Relaxed structures: Cmc21 Si2N2O(110) on F-43m GaP(110)

4 cells of Si2N2O(110) on 5 of GaP(110), with [1-10] along [001]; the film is strained by +4.2% and −0.9% in the plane and −1.6% along its normal. The learned potential PET-MAD placed the film on the substrate, for up to three pairs of terminations. DFT then relaxed up to 6 Å on each side of the interface, with the rest of the substrate held and the rest of the film rigid, and the same atoms of each slab alone.

The strained slab of Cmc21 Si2N2O(110) alone (64 N, 32 O and 64 Si atoms), relaxed in r2SCAN+rVV10:
160
Lattice="0 5.4344 0 -19.2136 0 0 0 0 30.24" pbc="T T F"
N -15.59 4.259 6.693
N -10.787 4.259 6.693
N -5.984 4.26 6.693
N -1.18 4.26 6.693
Si -17.08 3.87 7.131
Si -12.277 3.87 7.131
Si -7.474 3.87 7.131
Si -2.67 3.871 7.132
O -17.631 2.367 7.252
O -12.828 2.367 7.252
O -8.025 2.367 7.252
O -3.221 2.367 7.252
N -18.006 5.102 7.822
N -13.203 5.102 7.822
N -8.399 5.102 7.822
N -3.596 5.102 7.822
Si -14.893 4.847 8.089
Si -10.09 4.847 8.088
Si -5.287 4.847 8.088
Si -0.483 4.847 8.089
Si -17.266 1.152 8.332
Si -12.463 1.152 8.332
Si -7.66 1.152 8.332
Si -2.856 1.153 8.332
N -15.589 0.947 8.635
N -10.786 0.947 8.635
N -5.982 0.947 8.635
N -1.179 0.947 8.635
O -15.053 3.677 9.269
O -10.25 3.677 9.269
O -5.447 3.677 9.269
O -0.643 3.677 9.269
Si -14.858 2.115 9.717
Si -10.055 2.115 9.718
Si -5.252 2.115 9.718
Si -0.448 2.115 9.717
N -17.998 1.677 9.796
N -13.195 1.677 9.796
N -8.392 1.677 9.796
N -3.588 1.677 9.796
Si -17.256 1.531 11.345
Si -12.453 1.531 11.345
Si -7.649 1.531 11.345
Si -2.846 1.531 11.345
N -15.598 1.947 11.264
N -10.795 1.948 11.264
N -5.992 1.948 11.264
N -1.188 1.948 11.264
O -17.475 5.431 11.862
O -12.672 5.431 11.862
O -7.868 5.431 11.862
O -3.065 5.431 11.862
N -17.995 2.71 12.393
N -13.192 2.71 12.393
N -8.388 2.71 12.393
N -3.585 2.71 12.393
Si -14.86 2.46 12.737
Si -10.056 2.46 12.737
Si -5.253 2.46 12.737
Si -0.449 2.46 12.737
Si -17.257 4.194 12.914
Si -12.454 4.194 12.914
Si -7.651 4.194 12.914
Si -2.847 4.194 12.914
N -15.589 3.945 13.256
N -10.786 3.945 13.256
N -5.982 3.945 13.256
N -1.179 3.945 13.256
O -15.076 1.221 13.787
O -10.273 1.221 13.787
O -5.469 1.221 13.787
O -0.666 1.221 13.787
Si -14.858 5.119 14.313
Si -10.054 5.119 14.313
Si -5.251 5.119 14.313
Si -0.448 5.119 14.313
N -18.005 4.69 14.39
N -13.202 4.69 14.39
N -8.398 4.69 14.39
N -3.595 4.69 14.39
Si -17.259 4.542 15.932
Si -12.455 4.542 15.932
Si -7.652 4.542 15.932
Si -2.849 4.542 15.932
N -15.603 4.972 15.855
N -10.8 4.972 15.855
N -5.996 4.972 15.855
N -1.193 4.972 15.855
O -17.475 3.005 16.456
O -12.672 3.005 16.456
O -7.868 3.005 16.456
O -3.065 3.005 16.456
N -17.995 0.283 16.988
N -13.192 0.283 16.988
N -8.388 0.283 16.988
N -3.585 0.283 16.988
Si -14.86 0.033 17.332
Si -10.056 0.033 17.332
Si -5.253 0.033 17.332
Si -0.449 0.033 17.332
Si -17.257 1.767 17.508
Si -12.454 1.767 17.508
Si -7.651 1.767 17.508
Si -2.847 1.767 17.508
N -15.589 1.519 17.85
N -10.786 1.519 17.85
N -5.982 1.519 17.85
N -1.179 1.519 17.85
O -15.076 4.229 18.381
O -10.273 4.229 18.381
O -5.469 4.229 18.381
O -0.666 4.229 18.381
Si -14.853 2.695 18.9
Si -10.05 2.695 18.9
Si -5.246 2.695 18.9
Si -0.443 2.695 18.9
N -17.997 2.286 18.978
N -13.194 2.286 18.978
N -8.39 2.286 18.978
N -3.587 2.286 18.978
N -15.596 2.548 20.446
N -10.792 2.548 20.446
N -5.989 2.548 20.446
N -1.186 2.548 20.446
Si -17.26 2.122 20.524
Si -12.457 2.122 20.524
Si -7.653 2.122 20.524
Si -2.85 2.122 20.524
O -17.47 0.565 20.984
O -12.667 0.565 20.984
O -7.864 0.565 20.984
O -3.06 0.565 20.984
N -17.99 3.293 21.599
N -13.187 3.293 21.599
N -8.383 3.293 21.599
N -3.58 3.293 21.599
Si -14.863 3.082 21.909
Si -10.06 3.082 21.909
Si -5.256 3.082 21.909
Si -0.453 3.082 21.909
Si -17.294 4.819 22.154
Si -12.491 4.819 22.154
Si -7.687 4.819 22.154
Si -2.884 4.819 22.154
N -15.603 4.571 22.406
N -10.8 4.571 22.406
N -5.997 4.571 22.406
N -1.193 4.571 22.406
O -15.223 1.866 22.989
O -10.419 1.866 22.989
O -5.616 1.866 22.989
O -0.812 1.866 22.989
Si -14.675 0.361 23.101
Si -9.871 0.361 23.101
Si -5.068 0.361 23.101
Si -0.265 0.361 23.101
N -17.993 5.399 23.555
N -13.189 5.399 23.555
N -8.386 5.399 23.555
N -3.583 5.399 23.555
